Relaxed structures from a DFT study of a regular Si-Si bond near the interface of Si4O5N2 on Si(001)

They can include metastable forms and reference structures, such as a clean host or a free molecule. Learned potentials proposed many of the starting structures, and made any amorphous part.

A periodic cell (H6N22O54Si154, charge -1, net moment 1 μB), relaxed in HSE06:
236
Lattice="11.5491 0 0 0 11.5491 0 -0.5436 -0.5228 28.8671" pbc="T T T"
O 10.887 7.261 0.153
O 0.39 11.32 0.311
O 3.288 11.338 0.347
Si 10.304 11.402 0.536
Si 9.215 3.774 0.592
O 5.233 6.035 0.636
Si 4.928 11.266 0.625
Si 2.23 3.57 0.728
Si 4.584 7.514 0.694
Si 9.454 7.428 1.005
Si 2.284 7.556 1.069
Si 1.831 11.358 1.153
Si 4.592 3.382 1.324
O 5.562 8.115 1.846
Si 9.607 1.77 1.855
Si 5.59 1.49 2.036
Si 9.554 9.56 1.985
Si 5.496 5.294 2.11
Si 1.832 5.502 2.091
Si 9.39 5.488 2.223
Si 1.839 1.832 2.252
Si 5.516 9.694 2.316
Si 1.833 9.42 2.402
Si 7.619 1.707 3.26
Si 11.381 1.818 3.45
Si 11.414 5.554 3.437
Si 7.612 9.656 3.408
Si 3.762 1.732 3.542
Si 7.427 5.611 3.454
Si 11.347 9.44 3.536
Si 3.675 5.638 3.554
Si 3.687 9.59 3.785
Si 7.512 3.638 4.741
Si 7.509 7.619 4.733
Si 7.593 -0.063 4.837
Si 11.351 7.485 4.835
Si 11.364 11.426 4.819
Si 3.726 3.688 4.862
Si 11.388 3.691 4.864
Si 3.689 7.554 4.938
Si 3.661 -0.052 5.058
Si 1.778 3.68 6.213
Si 5.643 3.666 6.206
Si 9.427 3.693 6.169
Si 1.723 7.548 6.222
Si 9.411 7.542 6.164
Si 5.649 7.568 6.212
Si 5.667 11.422 6.234
Si 9.48 11.429 6.22
Si 1.685 -0.114 6.261
Si 5.653 5.62 7.55
Si 9.423 5.624 7.546
Si 9.447 9.478 7.541
Si 1.731 1.788 7.606
Si 5.635 1.768 7.595
Si 9.462 1.791 7.58
Si 1.754 5.619 7.574
Si 1.707 9.488 7.555
Si 5.634 9.489 7.572
Si 3.685 1.753 8.917
Si 7.542 1.76 8.949
Si 3.704 5.633 8.915
Si 11.363 5.629 8.924
Si 3.655 9.497 8.877
Si 7.544 9.49 8.935
Si 11.361 9.497 8.925
Si 11.376 1.784 8.96
Si 7.536 5.627 8.951
Si -0.171 -0.15 10.323
Si 3.664 -0.165 10.286
Si 7.53 -0.154 10.332
Si -0.17 3.699 10.296
Si 3.69 3.677 10.258
Si 7.527 3.682 10.279
Si -0.166 7.586 10.272
Si 3.665 7.597 10.255
Si 7.536 7.577 10.289
Si 9.442 3.647 11.618
Si 1.777 3.662 11.634
Si 5.601 3.684 11.628
Si 9.471 7.606 11.63
Si 5.585 7.66 11.611
Si 1.769 -0.166 11.691
Si 5.567 -0.158 11.666
Si 9.461 -0.146 11.691
Si 1.752 7.561 11.655
Si 9.488 5.616 12.841
Si 5.538 5.694 12.843
Si 5.565 1.761 13.018
Si 1.761 5.59 12.96
Si 1.75 1.761 13.059
Si 9.445 1.768 13.06
Si 1.804 9.464 13.08
Si 5.618 9.524 13.111
Si 9.453 9.496 13.075
Si 7.518 5.776 14.031
Si -0.208 5.442 14.247
Si 3.699 5.672 14.305
Si -0.18 1.717 14.439
Si 7.482 1.727 14.381
Si 3.676 1.815 14.436
Si -0.151 9.424 14.402
Si 3.714 9.458 14.525
Si 7.559 9.626 14.513
Si 7.33 3.864 15.279
Si -0.123 7.365 15.529
Si 7.532 7.543 15.579
Si 3.612 3.81 15.743
Si -0.189 -0.226 15.807
Si 3.729 -0.099 15.811
Si -0.263 3.621 15.83
Si 3.739 7.469 15.865
Si 7.619 -0.011 16.056
Si 9.065 3.862 16.743
Si 5.623 4.447 16.788
Si 9.484 7.074 16.768
Si 5.785 6.796 16.94
Si 1.692 6.873 16.919
Si 1.743 0.19 17.018
H 1.73 1.69 17.021
Si 1.703 4.372 17.058
Si 5.571 -0.037 17.305
N 9.287 5.425 17.417
Si 9.676 -0.032 17.478
O 8.294 2.757 17.763
O 1.391 7.83 18.228
O 5.352 10.119 18.206
O 6.035 3.95 18.334
N 5.64 1.349 18.419
N 9.756 7.633 18.405
O 9.473 10.231 18.447
O 1.972 3.711 18.546
O 6.29 6.977 18.497
O 10.227 1.114 18.551
Si 6.895 2.598 18.593
Si 9.691 6.012 18.95
Si 1.836 -0.05 19.352
Si 9.381 8.938 19.41
O 11.12 5.455 19.468
Si 4.421 9.948 19.548
N 3.552 -0.098 19.602
O 3.416 8.672 19.57
Si 1.81 8.37 19.684
Si 4.531 1.325 19.779
N 1.036 1.487 19.948
Si 7.135 7.071 19.879
Si 1.912 3.04 20.024
N 7.795 8.675 20.006
N 1.186 9.987 20.042
Si 10.862 1.313 20.05
O 7.401 2.314 20.093
N 8.478 5.935 20.128
N 3.471 2.52 20.563
O 1.352 7.103 20.678
O 10.374 9.02 20.741
O 7.555 -0.296 20.813
Si 0.434 5.708 20.823
O 5.409 9.718 20.803
O 10.613 -0.021 20.913
O 10.148 2.474 20.935
H 6.132 6.851 20.922
O 1.312 4.297 20.965
Si 7.011 9.751 21.064
Si 7.039 1.191 21.224
Si -0.098 10.178 21.173
N 5.361 1.163 21.322
Si 9.002 5.657 21.737
N 10.738 5.882 22.033
H 2.9 0.5 22.066
Si 3.871 1.596 22.058
O 8.627 4.159 22.215
Si 9.241 2.671 22.29
O 7.97 1.667 22.454
O 8.067 6.703 22.548
O 7.305 9.275 22.593
O 0.539 10.336 22.662
Si 7.202 7.827 23.313
O 5.61 7.461 23.354
O 3.952 2.018 23.626
O 10.124 2.45 23.614
Si 10.939 6.156 23.729
H 1.154 4.643 23.756
O 10.788 7.736 24.093
Si 0.983 10.87 24.157
O 2.477 -0.061 24.348
H 7.061 4.402 24.316
N 0.815 5.415 24.314
O 3.19 8.103 24.326
O 9.602 5.546 24.435
O 0.003 0.522 24.59
Si 4.673 7.537 24.672
Si 3.573 1.016 24.896
N 7.807 7.774 24.911
Si 10.468 1.646 24.976
N 7.057 5.03 25.104
N 0.854 9.475 25.132
O 4.552 6.055 25.347
Si 8.356 6.118 25.302
O 4.886 0.205 25.384
Si 10.886 8.744 25.369
Si 2.157 8.464 25.546
O 9.762 9.893 25.479
O 9.193 0.898 25.638
N 5.344 8.616 25.825
O 11.036 2.715 26.028
Si 1.315 5.487 25.972
Si 7.024 8.834 26.041
N 7.242 10.552 26.043
O 3.068 1.944 26.106
Si 5.697 5.194 26.128
O 1.761 7.029 26.181
Si 8.874 10.996 26.288
O 2.474 4.433 26.364
Si 5.856 -0.137 26.659
N 5.132 3.687 26.735
O 10.879 7.891 26.732
O 2.915 9.313 26.675
N 8.846 6.169 26.923
Si 3.452 3.274 26.995
N -0.045 5.207 27.01
Si 4.411 9.049 27.194
Si 6.578 2.833 27.277
O 6.281 1.237 27.386
Si -0.474 3.574 27.403
O 6.284 6.049 27.382
Si 10.44 6.487 27.423
O 7.432 8.382 27.549
Si 7.611 6.8 27.941
N 5.049 10.481 27.881
O 9.194 11 27.876
O 9.665 3.514 28.187
O 4.348 7.834 28.227
O 0.599 2.886 28.363
H 1.217 7.266 28.578
N 3.185 3.014 28.658
O 7.171 3.243 28.764

A periodic cell (H6N22O54Si154, charge -2), relaxed in HSE06:
236
Lattice="11.5491 0 0 0 11.5491 0 -0.5436 -0.5228 28.8671" pbc="T T T"
O 10.876 7.258 0.148
O 0.393 11.318 0.322
O 3.288 11.336 0.357
Si 10.304 11.407 0.536
Si 9.174 3.774 0.57
O 5.226 6.031 0.643
Si 4.931 11.256 0.62
Si 2.243 3.569 0.695
Si 4.581 7.509 0.69
Si 9.438 7.417 0.991
Si 2.283 7.556 1.069
Si 1.834 11.359 1.158
Si 4.657 3.369 1.283
Si 9.619 1.784 1.847
O 5.557 8.111 1.846
Si 5.613 1.477 2.024
Si 9.55 9.552 1.972
Si 5.503 5.288 2.107
Si 1.83 5.496 2.079
Si 1.853 1.842 2.242
Si 9.38 5.478 2.214
Si 5.513 9.689 2.314
Si 1.833 9.419 2.406
Si 7.637 1.704 3.251
Si 11.391 1.822 3.439
Si 11.407 5.552 3.422
Si 7.612 9.654 3.402
Si 3.783 1.747 3.519
Si 3.674 5.628 3.543
Si 7.431 5.614 3.455
Si 11.342 9.439 3.529
Si 3.688 9.589 3.787
Si 7.515 3.636 4.735
Si 7.508 7.62 4.733
Si 7.596 -0.063 4.831
Si 11.353 7.482 4.825
Si 11.371 11.428 4.811
Si 3.729 3.686 4.857
Si 11.392 3.692 4.857
Si 3.689 7.548 4.932
Si 3.666 -0.041 5.045
Si 1.78 3.68 6.208
Si 5.646 3.666 6.202
Si 9.429 3.693 6.162
Si 1.723 7.547 6.216
Si 9.413 7.542 6.159
Si 5.649 7.568 6.209
Si 5.67 11.422 6.228
Si 9.485 11.429 6.211
Si 1.692 11.434 6.252
Si 5.654 5.619 7.545
Si 9.426 5.624 7.54
Si 1.71 9.488 7.547
Si 9.451 9.478 7.535
Si 1.733 1.787 7.6
Si 5.636 1.768 7.59
Si 9.465 1.79 7.574
Si 1.756 5.618 7.569
Si 5.634 9.49 7.567
Si 3.687 1.753 8.912
Si 7.545 1.759 8.943
Si 3.705 5.633 8.911
Si 7.538 5.628 8.946
Si 11.365 5.629 8.919
Si 3.656 9.497 8.873
Si 7.547 9.49 8.929
Si 11.365 9.497 8.919
Si 11.378 1.783 8.955
Si -0.169 -0.15 10.32
Si 3.665 -0.165 10.283
Si 7.531 -0.155 10.327
Si -0.168 3.698 10.291
Si 3.691 3.676 10.253
Si 7.529 3.682 10.274
Si -0.164 7.587 10.268
Si 3.666 7.597 10.252
Si 7.539 7.578 10.285
Si 9.444 3.647 11.614
Si 1.779 3.662 11.63
Si 5.603 3.684 11.623
Si 9.473 7.606 11.626
Si 5.588 7.66 11.607
Si 1.77 -0.165 11.688
Si 5.569 -0.157 11.663
Si 9.462 -0.146 11.688
Si 1.753 7.562 11.652
Si 9.491 5.616 12.838
Si 5.541 5.694 12.839
Si 5.566 1.761 13.015
Si 1.763 5.59 12.957
Si 1.751 1.762 13.056
Si 9.447 1.768 13.057
Si 1.806 9.465 13.076
Si 5.62 9.524 13.108
Si 9.454 9.497 13.072
Si 7.52 5.777 14.028
Si -0.205 5.443 14.246
Si 3.701 5.673 14.303
Si -0.179 1.719 14.437
Si 7.483 1.729 14.38
Si 3.676 1.817 14.433
Si -0.15 9.424 14.4
Si 3.715 9.459 14.522
Si 7.561 9.627 14.513
Si 7.333 3.867 15.277
Si -0.121 7.365 15.528
Si 7.535 7.543 15.577
Si 3.612 3.812 15.74
Si -0.187 -0.224 15.805
Si 3.729 -0.097 15.809
Si -0.261 3.622 15.83
Si 3.742 7.47 15.864
Si 7.618 -0.009 16.054
Si 9.066 3.864 16.743
Si 5.625 4.45 16.784
Si 9.487 7.074 16.769
Si 5.789 6.799 16.939
Si 1.693 6.874 16.92
Si 1.743 0.189 17.019
H 1.73 1.688 17.019
Si 1.706 4.371 17.06
Si 5.569 -0.032 17.304
N 9.291 5.426 17.417
Si 9.679 -0.029 17.478
O 8.291 2.757 17.758
O 1.392 7.835 18.225
O 5.351 10.12 18.197
O 6.036 3.952 18.328
N 5.637 1.352 18.416
N 9.76 7.635 18.402
O 9.478 10.231 18.441
O 10.23 1.117 18.548
O 1.977 3.707 18.545
O 6.297 6.98 18.492
Si 6.893 2.599 18.592
Si 9.692 6.014 18.953
Si 1.838 -0.05 19.356
Si 9.383 8.94 19.409
O 11.123 5.46 19.467
Si 4.423 9.95 19.543
N 3.554 -0.097 19.596
O 3.418 8.673 19.562
Si 1.812 8.371 19.684
Si 4.532 1.327 19.785
N 1.039 1.487 19.945
Si 7.138 7.075 19.882
Si 1.915 3.04 20.027
N 7.795 8.682 19.999
N 1.19 9.987 20.042
Si 10.863 1.315 20.052
O 7.4 2.319 20.089
N 8.478 5.939 20.125
N 3.473 2.519 20.566
O 1.356 7.103 20.673
O 10.379 9.02 20.736
O 7.554 -0.29 20.796
Si 0.431 5.71 20.829
O 5.412 9.722 20.794
O 10.614 -0.025 20.904
O 10.153 2.475 20.932
H 6.125 6.856 20.914
O 1.311 4.298 20.96
Si 7.014 9.757 21.062
Si 7.044 1.196 21.225
Si -0.095 10.178 21.177
N 5.365 1.164 21.321
Si 8.998 5.668 21.745
N 10.738 5.891 22.033
H 2.91 0.493 22.057
Si 3.878 1.593 22.07
O 8.637 4.164 22.192
Si 9.244 2.681 22.292
O 7.984 1.663 22.445
O 8.073 6.745 22.519
O 7.306 9.29 22.588
O 0.542 10.341 22.661
O 5.591 7.5 23.333
Si 7.186 7.837 23.31
O 3.952 2.009 23.631
O 10.132 2.462 23.61
Si 10.934 6.155 23.737
H 1.108 4.602 23.78
O 10.796 7.737 24.096
Si 0.986 10.88 24.162
O 2.481 -0.06 24.347
N 0.81 5.406 24.313
O 3.182 8.126 24.317
O 9.585 5.558 24.422
O 0.017 0.545 24.574
Si 4.665 7.552 24.665
Si 3.577 1.015 24.915
H 7.31 4.119 24.917
N 7.782 7.783 24.906
Si 10.464 1.652 24.975
N 7.01 5.087 25.01
N 0.845 9.485 25.135
O 4.545 6.086 25.347
Si 8.324 6.127 25.285
O 4.874 0.182 25.395
Si 10.882 8.744 25.375
Si 2.15 8.471 25.541
O 9.745 9.876 25.482
O 9.212 0.866 25.61
N 5.333 8.629 25.822
O 11.015 2.721 26.034
Si 1.319 5.483 25.974
Si 7.011 8.849 26.047
O 3.061 1.946 26.115
Si 5.687 5.189 26.117
N 7.231 10.564 26.061
O 1.753 7.032 26.164
Si 8.865 10.993 26.288
O 2.462 4.428 26.379
Si 5.844 -0.109 26.692
N 5.14 3.696 26.7
O 10.882 7.892 26.737
O 2.902 9.312 26.679
N 8.838 6.174 26.905
Si 3.504 3.289 26.98
N -0.045 5.213 27.009
Si 6.777 2.783 27.081
Si 4.401 9.045 27.19
Si -0.471 3.582 27.407
O 6.252 6.077 27.382
Si 10.427 6.484 27.415
O 6.176 1.242 27.462
O 7.434 8.385 27.547
Si 7.594 6.793 27.923
N 5.044 10.458 27.892
O 9.208 11.002 27.874
O 4.323 7.83 28.226
O 0.625 2.876 28.333
O 9.714 3.556 28.252
H 1.209 7.272 28.582
N 3.206 3.014 28.661
O 7.171 3.205 28.744
